Relaxed structures: Pnma TiSi(001) on P63mc Ru7B3(0001)

2 cells of TiSi(001) on 1 of Ru7B3(0001), with [010] along [11-20]; the film is strained by +2.8% and −0.7% in the plane and −0.4% along its normal. The learned potential PET-MAD placed the film on the substrate, for up to three pairs of terminations. DFT then relaxed up to 6 Å on each side of the interface, with the rest of the substrate held and the rest of the film rigid, and the same atoms of each slab alone.

The interface (15 B, 35 Ru, 20 Si and 20 Ti atoms), relaxed in r2SCAN+rVV10:
90
Lattice="7.4536 0 0 -3.7268 6.455 0 0 0 35.84" pbc="T T F"
B 2.046 1.179 6.648
B 5.413 1.178 6.649
B 3.731 4.094 6.649
Ru 0.003 1.609 6.871
Ru -2.332 5.648 6.872
Ru 2.337 5.647 6.873
Ru 3.727 0.47 7.501
Ru 2.274 2.991 7.501
Ru 5.185 2.991 7.498
Ru 0.003 4.304 7.568
B 0.001 2.462 8.738
B -1.594 5.22 8.738
B 1.595 5.223 8.738
Ru 1.399 0.806 9.03
Ru 6.054 0.808 9.029
Ru 3.728 4.838 9.032
Ru 3.724 2.15 9.834
Ru -1.411 3.486 9.929
Ru 1.411 3.488 9.929
Ru -0.001 5.93 9.93
B 2.124 1.225 11.007
B 5.33 1.225 11.006
B 3.726 4.003 11.006
Ru 0 1.571 11.436
Ru -2.366 5.67 11.436
Ru 2.366 5.67 11.436
Ru 0 4.307 12.228
Ru 3.729 0.568 12.261
Ru 2.346 2.956 12.267
Ru 5.111 2.955 12.275
B -0.006 2.455 13.352
B -1.623 5.187 13.365
B 1.62 5.192 13.363
Ru 1.36 0.775 13.758
Ru 6.09 0.781 13.76
Ru 3.726 4.867 13.873
Ru 3.723 2.165 14.492
Ru -0.002 5.901 14.566
Ru -1.413 3.447 14.681
Ru 1.408 3.446 14.656
B 1.984 1.463 15.656
B 5.461 1.459 15.663
B 3.748 4.069 15.877
Ru -2.277 5.734 16.08
Ru 2.288 5.727 16.064
Ru -0.004 1.601 16.601
Ru 0.022 4.297 16.699
Ru 3.726 0.834 16.774
Ru 2.313 3.128 17.22
Ru 5.17 3.128 17.257
Si 1.75 0.821 18.136
Si 5.669 0.792 18.145
Ti 3.725 5.33 18.193
Ti -0.067 5.586 18.587
Ti -0.025 2.21 19.309
Ti 3.707 2.088 19.435
Si 1.845 3.961 19.408
Si -1.907 3.943 19.456
Ti -1.916 6.335 20.683
Ti 1.857 6.332 20.681
Si 3.692 4.499 20.817
Si -0.024 4.473 20.882
Si 3.699 1.245 21.849
Si -0.028 1.295 21.812
Ti 1.859 3.065 21.931
Ti 5.539 3.064 21.941
Ti -0.028 5.36 23.24
Ti 3.698 5.36 23.211
Si 1.836 0.703 23.284
Si 5.563 0.703 23.284
Si -1.892 3.93 24.338
Si 1.835 3.93 24.338
Ti -0.033 2.132 24.404
Ti 3.694 2.132 24.404
Si -0.03 4.495 25.743
Si 3.697 4.495 25.743
Ti -1.892 6.29 25.706
Ti 1.834 6.29 25.706
Si -0.03 1.25 26.815
Si 3.697 1.25 26.815
Ti 1.835 3.05 26.841
Ti 5.562 3.05 26.841
Ti -0.03 5.325 28.151
Ti 3.696 5.325 28.151
Si 1.831 0.687 28.354
Si 5.557 0.687 28.354
Ti -0.034 2.324 29.183
Ti 3.693 2.324 29.183
Si -1.895 3.992 29.276
Si 1.831 3.992 29.276

The strained slab of Pnma TiSi(001) alone (20 Si and 20 Ti atoms), relaxed in r2SCAN+rVV10:
40
Lattice="7.4536 0 0 -3.7268 6.455 0 0 0 24" pbc="T T F"
Si 1.85 0.764 6.5
Si 5.576 0.764 6.5
Ti -0.015 5.559 6.587
Ti 3.712 5.559 6.587
Si -1.878 3.956 7.417
Si 1.849 3.956 7.417
Ti -0.015 2.086 7.652
Ti 3.712 2.086 7.652
Si -0.017 4.472 8.972
Si 3.71 4.472 8.972
Ti -1.881 6.275 8.958
Ti 1.846 6.275 8.958
Si -0.017 1.261 10.051
Si 3.71 1.261 10.051
Ti 1.845 3.063 10.07
Ti 5.572 3.063 10.07
Ti -0.016 5.348 11.398
Ti 3.711 5.348 11.398
Si 1.847 0.7 11.472
Si 5.574 0.7 11.472
Si -1.881 3.927 12.527
Si 1.846 3.927 12.527
Ti -0.022 2.129 12.592
Ti 3.705 2.129 12.592
Si -0.019 4.492 13.932
Si 3.708 4.492 13.932
Ti -1.881 6.287 13.895
Ti 1.846 6.287 13.895
Si -0.019 1.247 15.003
Si 3.708 1.247 15.003
Ti 1.847 3.047 15.029
Ti 5.573 3.047 15.029
Ti -0.019 5.322 16.339
Ti 3.708 5.322 16.339
Si 1.842 0.684 16.542
Si 5.569 0.684 16.542
Ti -0.022 2.321 17.372
Ti 3.705 2.321 17.372
Si -1.884 3.989 17.465
Si 1.843 3.989 17.465

The interface (15 B, 35 Ru, 20 Si and 20 Ti atoms), relaxed in r2SCAN+rVV10:
90
Lattice="7.4536 0 0 -3.7268 6.455 0 0 0 35.84" pbc="T T F"
Ru 3.722 2.145 6.504
Ru -1.298 3.55 6.576
Ru 1.302 3.549 6.577
Ru 0.004 5.793 6.577
B 2.018 1.162 7.157
B 5.436 1.162 7.15
B 3.728 4.12 7.154
Ru 0 1.593 7.83
Ru -2.344 5.653 7.831
Ru 2.346 5.654 7.832
Ru 3.727 0.63 8.717
Ru 2.413 2.906 8.718
Ru 5.037 2.905 8.716
Ru -0.006 4.303 8.735
B 0.001 2.413 9.782
B -1.639 5.246 9.788
B 1.634 5.247 9.783
Ru 1.386 0.799 10.203
Ru 6.066 0.799 10.203
Ru 3.726 4.852 10.203
Ru 3.725 2.151 11.032
Ru -1.373 3.508 11.042
Ru 1.368 3.511 11.044
Ru -0.002 5.885 11.045
B 2.106 1.245 12.152
B 5.345 1.246 12.152
B 3.725 4.023 12.164
Ru -2.338 5.667 12.549
Ru -0.001 1.595 12.554
Ru 2.341 5.67 12.554
Ru 3.727 0.56 13.338
Ru 2.319 2.984 13.388
Ru 5.134 2.984 13.389
Ru -0.001 4.34 13.378
B 0.002 2.491 14.492
B -1.586 5.222 14.552
B 1.588 5.221 14.552
Ru 1.368 0.812 14.849
Ru 6.084 0.814 14.847
Ru 3.729 4.852 14.831
Ru 0.001 6.088 15.704
Ru 3.729 2.228 15.825
Ru -1.391 3.444 15.792
Ru 1.394 3.445 15.793
B 2.145 1.27 16.816
B 5.31 1.269 16.818
B 3.729 4.05 16.836
Ru -2.222 5.675 16.998
Ru 2.225 5.675 16.997
Ru 0.002 1.479 17.219
Si 0.002 5.061 18.024
Ti 1.973 3.173 18.329
Ti 5.486 3.174 18.33
Si 3.728 5.027 18.68
Ti 1.898 0.046 19.48
Ti 5.56 0.047 19.479
Si 3.728 1.76 19.513
Si 0.002 1.905 19.519
Ti 0.002 4.268 20.748
Si 1.859 2.409 20.917
Si 5.598 2.409 20.917
Ti 3.728 4.168 20.938
Si -1.855 5.644 21.943
Si 1.859 5.644 21.941
Ti 0.002 0.99 22.032
Ti 3.73 1.003 22.061
Ti -1.858 3.28 23.325
Ti 1.863 3.28 23.325
Si 0.003 5.085 23.398
Si 3.73 5.085 23.398
Ti 1.86 0.059 24.519
Ti 5.587 0.059 24.519
Si 0.002 1.857 24.453
Si 3.729 1.857 24.453
Ti 0.001 4.217 25.821
Ti 3.728 4.217 25.821
Si 1.863 2.422 25.858
Si 5.59 2.422 25.858
Si -1.863 5.632 26.93
Si 1.863 5.632 26.93
Ti 0.002 0.977 26.956
Ti 3.729 0.977 26.956
Ti -1.864 3.252 28.265
Ti 1.863 3.252 28.265
Si -0.003 5.069 28.469
Si 3.724 5.069 28.469
Ti 1.86 0.251 29.298
Ti 5.587 0.251 29.298
Si -0.002 1.919 29.391
Si 3.725 1.919 29.391
